Relaxed structures from a DFT study of Zn on Ga's site in Ga2O3 (C2/m); on the Ga site with 4 O at a mean 1.84 Å

They can include metastable forms, forms that only their symmetry keeps from distorting, and reference structures, such as a clean host or a free molecule. Many lattices were held, and may come from another functional. Learned potentials proposed many of the starting structures, and made any amorphous part.

A supercell with the defect (67 Ga, 102 O and 1 Zn atoms, net moment 1 μB), relaxed in HSE06:
170
Lattice="-3.3507 -4.5598 -11.2842 -1.3888 -12.1593 5.641 -10.8679 6.0797 -5.6454" pbc="T T T"
Ga -13.523 1.522 -15.278
O -13.074 -4.562 -13.489
O -13.075 -1.519 -13.487
O -13.071 1.527 -13.502
Ga -10.168 -3.041 -12.958
Ga -10.165 0.004 -12.97
O -9.195 -4.564 -12.647
O -9.196 -1.518 -12.645
Ga -13.412 -6.095 -12.357
Ga -13.419 0.016 -12.355
Ga -13.413 -3.041 -12.335
O -11.515 -6.088 -11.678
O -11.507 -3.04 -11.653
O -11.519 0.008 -11.68
O -5.39 -4.558 -11.649
O -13.569 -7.594 -10.931
O -7.449 -6.074 -10.919
O -13.553 -4.533 -10.898
O -7.447 -3.041 -10.917
O -13.556 -1.544 -10.899
Ga -11.654 -4.634 -10.327
Ga -11.656 -1.442 -10.328
Ga -11.685 -10.643 -10.248
Ga -11.686 -7.622 -10.235
Ga -5.554 -6.083 -10.239
Ga -5.554 -3.04 -10.234
Ga -11.69 1.549 -10.234
O -9.773 -7.597 -9.918
O -3.64 -6.081 -9.912
O -9.781 -4.549 -9.902
O -9.783 -1.529 -9.901
O -9.776 1.521 -9.919
Ga -8.78 -9.117 -9.625
Ga -8.782 -6.081 -9.615
Ga -8.768 -3.039 -9.61
Ga -8.787 0.004 -9.613
O -12.03 -12.161 -9.092
O -12.038 -9.129 -9.082
O -5.886 -7.606 -9.086
O -12.019 -6.086 -9.101
O -5.888 -4.562 -9.082
O -11.965 -3.038 -9.087
O -5.894 -1.521 -9.077
O -12.018 0.01 -9.102
O -12.032 3.059 -9.084
O -8.322 -9.124 -7.851
O -8.279 -6.099 -7.859
O -8.287 -3.041 -7.852
O -8.283 0.021 -7.857
O -8.342 -12.158 -7.843
Ga -5.438 -13.678 -7.278
Ga -5.442 -10.639 -7.305
Ga -11.571 -9.12 -7.309
Ga -5.446 -7.603 -7.31
Ga -11.559 -6.072 -7.315
Ga -5.444 -4.56 -7.306
Ga -5.439 -1.518 -7.304
Ga -11.557 -0.004 -7.316
Ga -11.567 3.048 -7.31
Zn -11.526 -3.039 -7.12
O -4.449 -12.154 -6.997
O -10.581 -10.637 -7.019
O -4.453 -9.121 -7.011
O -10.579 -7.609 -7.031
O -4.455 -6.083 -7.012
O -10.515 -4.629 -7.026
O -4.454 -3.041 -7.016
O -10.515 -1.449 -7.024
O -10.579 1.534 -7.03
O -10.58 4.567 -7.019
Ga -8.669 -13.678 -6.687
Ga -8.67 -10.637 -6.688
Ga -8.669 -7.602 -6.693
Ga -8.662 -4.57 -6.703
Ga -2.544 -3.032 -6.694
Ga -8.662 -1.511 -6.704
Ga -8.67 1.523 -6.694
O -6.785 -13.679 -5.993
O -6.781 -10.647 -6.007
O -12.912 -9.122 -6.012
O -6.775 -7.611 -6.006
O -12.908 -6.083 -6.017
O -6.777 -4.566 -6.006
O -6.777 -1.515 -6.007
O -6.773 1.53 -6.007
O -8.842 -12.163 -5.274
O -8.834 -9.126 -5.282
O -8.821 -6.101 -5.274
O -2.706 -4.565 -5.285
O -8.826 -3.042 -5.282
O -2.708 -1.524 -5.282
O -8.821 0.021 -5.273
O -8.833 3.045 -5.284
Ga -6.95 -12.161 -4.59
Ga -6.944 -9.121 -4.6
Ga -13.072 -7.581 -4.609
Ga -6.947 -6.085 -4.595
Ga -6.949 -3.044 -4.604
Ga -6.948 0.001 -4.601
Ga -6.944 3.038 -4.608
O -5.029 -15.196 -4.274
O -5.031 -12.162 -4.272
O -5.031 -9.121 -4.276
O -11.163 -7.599 -4.279
O -5.031 -6.08 -4.275
O -11.169 -4.557 -4.269
O -5.034 -3.041 -4.272
O -11.165 -1.525 -4.262
O -5.042 -0.006 -4.263
O -11.156 1.518 -4.273
Ga -4.039 -13.679 -3.982
Ga -4.055 -10.643 -3.975
Ga -10.175 -9.118 -3.986
Ga -4.056 -7.598 -3.975
Ga -10.176 -6.076 -3.997
Ga -4.045 -4.559 -3.982
Ga -10.17 -3.044 -3.996
Ga -4.045 -1.521 -3.983
Ga -10.173 -0.006 -3.991
Ga -10.17 3.038 -3.985
O -7.275 -10.637 -3.439
O -7.274 -7.606 -3.435
O -7.282 -4.563 -3.439
O -7.29 -1.522 -3.445
O -7.284 1.523 -3.439
O -3.586 -13.675 -2.209
O -3.567 -10.627 -2.21
O -9.714 -9.115 -2.213
O -3.567 -7.612 -2.21
O -9.716 -6.08 -2.219
O -3.585 -4.562 -2.21
O -9.714 -3.047 -2.217
O -3.595 -1.521 -2.206
O -3.605 1.518 -2.199
Ga -6.825 -10.638 -1.663
Ga -6.819 -7.603 -1.662
Ga -6.824 -4.566 -1.667
Ga -6.811 -1.528 -1.685
O -5.836 -12.158 -1.381
O -5.83 -9.121 -1.372
O -5.832 -6.082 -1.38
O -11.966 -4.559 -1.366
O -5.837 -3.046 -1.375
Ga -10.056 -7.598 -1.06
Ga -10.055 -4.566 -1.061
Ga -3.923 -12.152 -1.045
Ga -3.92 -9.119 -1.027
Ga -3.919 -6.084 -1.045
Ga -3.925 -3.044 -1.049
Ga -3.928 -0.003 -1.044
O -8.165 -7.597 -0.372
O -2.037 -6.074 -0.37
O -8.166 -4.56 -0.369
O -2.039 -3.034 -0.367
O -2.117 -9.118 -0.253
O -4.121 -10.665 0.368
O -4.119 -7.57 0.367
O -10.22 -6.079 0.352
O -4.092 -4.553 0.361
Ga -2.198 -4.568 1.037
Ga -2.226 -10.617 1.065
Ga -2.223 -7.616 1.064
O -6.427 -9.116 1.379
O -6.43 -6.071 1.374
Ga -5.447 -10.642 1.666
Ga -5.444 -7.592 1.666
O -2.551 -12.152 2.206
O -2.543 -6.081 2.206
O -2.584 -9.116 2.257
Ga -2.089 -12.154 3.977
